Relaxed structures: CaZnPH

One point defect at a time was put into CaZnPH: H vacancy; Zn vacancy. The perfect cell has 32 atoms. Its lattice was held, and the atoms relaxed.

CaZnPH (P63mc), relaxed in r2SCAN:
{"group": "P6_3mc", "cell": {"a": 4.0, "c": 9.584}, "sites": [["Ca", "2b", "1/3", "2/3", 0.0006], ["H", "2a", 0, 0, 0.07], ["P", "2b", "1/3", "2/3", 0.3141], ["Zn", "2a", 0, 0, 0.246]]}

CaZnPH (P63mc), relaxed in r2SCAN+D4:
{"group": "P6_3mc", "cell": {"a": 3.987, "c": 9.536}, "sites": [["Ca", "2b", "1/3", "2/3", 0.4991], ["H", "2a", 0, 0, 0.4304], ["P", "2b", "1/3", "2/3", 0.1857], ["Zn", "2a", 0, 0, 0.2541]]}

A neutral H vacancy in CaZnPH (P63mc), 32-atom cell, spin-polarized, relaxed in r2SCAN:
{"group": "P3m1", "cell": {"a": 8.001, "c": 9.584}, "sites": [["Ca", "1b", "1/3", "2/3", 0.4998], ["Ca", "1c", "2/3", "1/3", 0.0022], ["Ca", "3d", 0.1684, 0.3367, 0.0004], ["Ca", "3d", 0.3325, 0.1663, 0.5008], ["H", "1a", 0, 0, 0.5711], ["H", "3d", 0.0001, 0.5001, 0.5703], ["H", "3d", 0.0002, 0.5001, 0.0705], ["P", "1b", "1/3", "2/3", 0.8137], ["P", "1c", "2/3", "1/3", 0.3147], ["P", "3d", 0.1658, 0.3316, 0.3128], ["P", "3d", 0.3331, 0.1666, 0.8154], ["Zn", "1a", 0, 0, 0.2399], ["Zn", "1a", 0, 0, 0.7475], ["Zn", "3d", 0.0003, 0.5002, 0.2467], ["Zn", "3d", 0.5003, 0.0005, 0.7462]]}

A neutral H vacancy in CaZnPH (P63mc), 32-atom cell, spin-polarized, relaxed in PBEsol:
{"group": "P3m1", "cell": {"a": 7.944, "c": 9.436}, "sites": [["Ca", "1a", 0, 0, 0.0029], ["Ca", "1c", "2/3", "1/3", 0.4999], ["Ca", "3d", 0.167, 0.3341, 0.5016], ["Ca", "3d", 0.5018, 0.0035, 0.0005], ["H", "1b", "1/3", "2/3", 0.5688], ["H", "3d", 0.3336, 0.1668, 0.0682], ["H", "3d", 0.334, 0.167, 0.5676], ["P", "1a", 0, 0, 0.3161], ["P", "1c", "2/3", "1/3", 0.8149], ["P", "3d", 0.0023, 0.5012, 0.3139], ["P", "3d", 0.1667, 0.3333, 0.8169], ["Zn", "1b", "1/3", "2/3", 0.241], ["Zn", "1b", "1/3", "2/3", 0.7479], ["Zn", "3d", 0.3327, 0.1664, 0.7463], ["Zn", "3d", 0.3337, 0.1669, 0.2471]]}

A neutral H vacancy in CaZnPH (P63mc), 32-atom cell, spin-polarized, relaxed in r2SCAN+D4:
{"group": "P3m1", "cell": {"a": 7.975, "c": 9.536}, "sites": [["Ca", "1b", "1/3", "2/3", 0.4999], ["Ca", "1c", "2/3", "1/3", 0.0024], ["Ca", "3d", 0.1683, 0.3367, 0.0006], ["Ca", "3d", 0.3326, 0.1663, 0.501], ["H", "1a", 0, 0, 0.5706], ["H", "3d", 0.0001, 0.5, 0.0702], ["H", "3d", 0.0002, 0.5001, 0.5699], ["P", "1b", "1/3", "2/3", 0.8139], ["P", "1c", "2/3", "1/3", 0.315], ["P", "3d", 0.1657, 0.3315, 0.313], ["P", "3d", 0.3331, 0.1666, 0.8156], ["Zn", "1a", 0, 0, 0.2397], ["Zn", "1a", 0, 0, 0.7473], ["Zn", "3d", 0.0003, 0.5002, 0.2466], ["Zn", "3d", 0.5003, 0.0005, 0.7461]]}

A neutral Zn vacancy in CaZnPH (P63mc), 32-atom cell, relaxed in r2SCAN:
{"group": "P3m1", "cell": {"a": 8.001, "c": 9.584}, "sites": [["Ca", "1a", 0, 0, 0.9994], ["Ca", "1c", "2/3", "1/3", 0.5119], ["Ca", "3d", 0.0154, 0.5077, 0.0062], ["Ca", "3d", 0.1677, 0.3353, 0.5012], ["H", "1b", "1/3", "2/3", 0.0501], ["H", "1b", "1/3", "2/3", 0.5691], ["H", "3d", 0.3298, 0.1649, 0.069], ["H", "3d", 0.3338, 0.1669, 0.5705], ["P", "1a", 0, 0, 0.313], ["P", "1c", "2/3", "1/3", 0.8188], ["P", "3d", 0.1661, 0.3322, 0.811], ["P", "3d", 0.5037, 0.0074, 0.3147], ["Zn", "1b", "1/3", "2/3", 0.7459], ["Zn", "3d", 0.3344, 0.1672, 0.7468], ["Zn", "3d", 0.335, 0.1675, 0.2442]]}

A neutral Zn vacancy in CaZnPH (P63mc), 32-atom cell, relaxed in PBEsol:
{"group": "P3m1", "cell": {"a": 7.944, "c": 9.436}, "sites": [["Ca", "1b", "1/3", "2/3", 0.5114], ["Ca", "1c", "2/3", "1/3", 0], ["Ca", "3d", 0.1593, 0.3186, 0.0062], ["Ca", "3d", 0.3318, 0.1659, 0.5022], ["H", "1a", 0, 0, 0.05], ["H", "1a", 0, 0, 0.5673], ["H", "3d", 0.0002, 0.5001, 0.5681], ["H", "3d", 0.5012, 0.0023, 0.0665], ["P", "1b", "1/3", "2/3", 0.8201], ["P", "1c", "2/3", "1/3", 0.314], ["P", "3d", 0.1689, 0.3378, 0.3155], ["P", "3d", 0.3345, 0.1673, 0.8128], ["Zn", "1a", 0, 0, 0.7467], ["Zn", "3d", 0.001, 0.5005, 0.7473], ["Zn", "3d", 0.0021, 0.501, 0.2447]]}

A neutral Zn vacancy in CaZnPH (P63mc), 32-atom cell, relaxed in r2SCAN+D4:
{"group": "P3m1", "cell": {"a": 7.975, "c": 9.536}, "sites": [["Ca", "1b", "1/3", "2/3", 0.5119], ["Ca", "1c", "2/3", "1/3", 0.9997], ["Ca", "3d", 0.159, 0.318, 0.0064], ["Ca", "3d", 0.3314, 0.1657, 0.5013], ["H", "1a", 0, 0, 0.0506], ["H", "1a", 0, 0, 0.5687], ["H", "3d", 0.0004, 0.5002, 0.57], ["H", "3d", 0.5017, 0.0033, 0.0685], ["P", "1b", "1/3", "2/3", 0.8192], ["P", "1c", "2/3", "1/3", 0.3132], ["P", "3d", 0.1702, 0.3403, 0.3149], ["P", "3d", 0.3345, 0.1673, 0.8114], ["Zn", "1a", 0, 0, 0.7458], ["Zn", "3d", 0.0011, 0.5005, 0.7468], ["Zn", "3d", 0.0017, 0.5009, 0.2441]]}
